Computed properties of Rb3SeO4F (P-43m)

Rb3SeO4F was built from Na3SeO4F (P-43m; itself a constructed crystal) by replacing Na by Rb.

How was it computed?
HSE06: hybrid DFT (VASP), gave the structure
r2SCAN: meta-GGA DFT (VASP), relaxed for itself
SevenNet-0: machine-learned potential, relaxed for itself

Computing times, on virtual CPUs of a shared Intel Xeon server
Method | k-points | One run
HSE06 (VASP) | 4×4×4 | not given
r2SCAN (VASP) | 5×5×5 | not given
MS2 (GPAW) | 5×5×5 | 5.9 min on 2 CPUs
TASK (VASP) | 5×5×5 | not given
B3PW91 (VASP) | 3×3×3 | not given
HSE06+BSE (VASP) | 4×4×4 | not given
SevenNet-0 | n/a | under 1 s on 1 CPU
One run is the wall time to compute the 9-atom cell from scratch, at fixed geometry with those k-points, plus any analysis of its bands, orbitals and charges, which differs between methods. Semilocal runs correct the energies, forces and stresses of HSE06 (VASP) for a coarse k-mesh, and a single run's time leaves them out. The time of a method with +BSE in its name includes its semilocal bands and screening, but not the run whose gap it borrows.

What does the calculation predict?
Band gap (eV): HSE06 gives 5.98, r2SCAN gives 4.76
Formation energy (eV/atom): HSE06 gives −1.739, r2SCAN gives −1.844, SevenNet-0 gives −1.701
Volume per atom (Å³): HSE06 gives 21.72, r2SCAN gives 21.27, SevenNet-0 gives 22.13
Bulk modulus (GPa): SevenNet-0 gives 24
Harmonic-mean electron mass (m_e): r2SCAN gives 0.565
Shear modulus (GPa): SevenNet-0 gives 11

In HSE06 the gap is direct; the valence edge is mainly O p. TASK in the program VASP disagrees on the harmonic-mean electron mass, giving 1.093 m_e. Local-orbital PBEsol in the program SIESTA disagrees on the harmonic-mean electron mass, giving 0.750 m_e. TASK in the program GPAW has no result, as it didn't converge within the allowed steps. Excitons were added by the Bethe-Salpeter equation (HSE06+BSE, in VASP), on PBEsol bands moved rigidly to the gap of HSE06. In tests, such excitons' binding energies lay up to 35% above those of published calculations. The ions are held still. In a polar crystal their screening weakens the real binding, at times severalfold if it is well under 1 eV. The equation's k-mesh and limited bands can put its refractive index 5% off, or 10% near the absorption edge. HSE06's gap is often 1 to 3 eV too narrow in a wide-gap crystal, and about 1 eV in a thin film, which puts the excitons too low by as much, and an index up to 15% too high. In HSE06+BSE, the lowest direct exciton's binding energy is 2.64 eV and the mean refractive index at 589 nm is 1.61. The binding energy counts from the smallest direct gap, and that exciton is dark or weak.

What is known of its stability?
At 0 K, PBEsol in the program VASP finds a vibration that is very soft or unstable, though local-orbital PBEsol in the program SIESTA finds no imaginary vibration at the zone centre.

Where are the atoms?
{"space_group": "P-43m (No. 215)", "abc_angstrom": [5.804, 5.804, 5.804], "angles": [90, 90, 90], "sites": [["O", "4e", 0.1637, 0.1637, 0.1637], ["F", "1b", 0.5, 0.5, 0.5], ["Rb", "3c", 0, 0.5, 0.5], ["Se", "1a", 0, 0, 0]]}

Rb has 2 F at 2.90 and 4 O at 2.92 Å; Se has 4 O at 1.65 Å.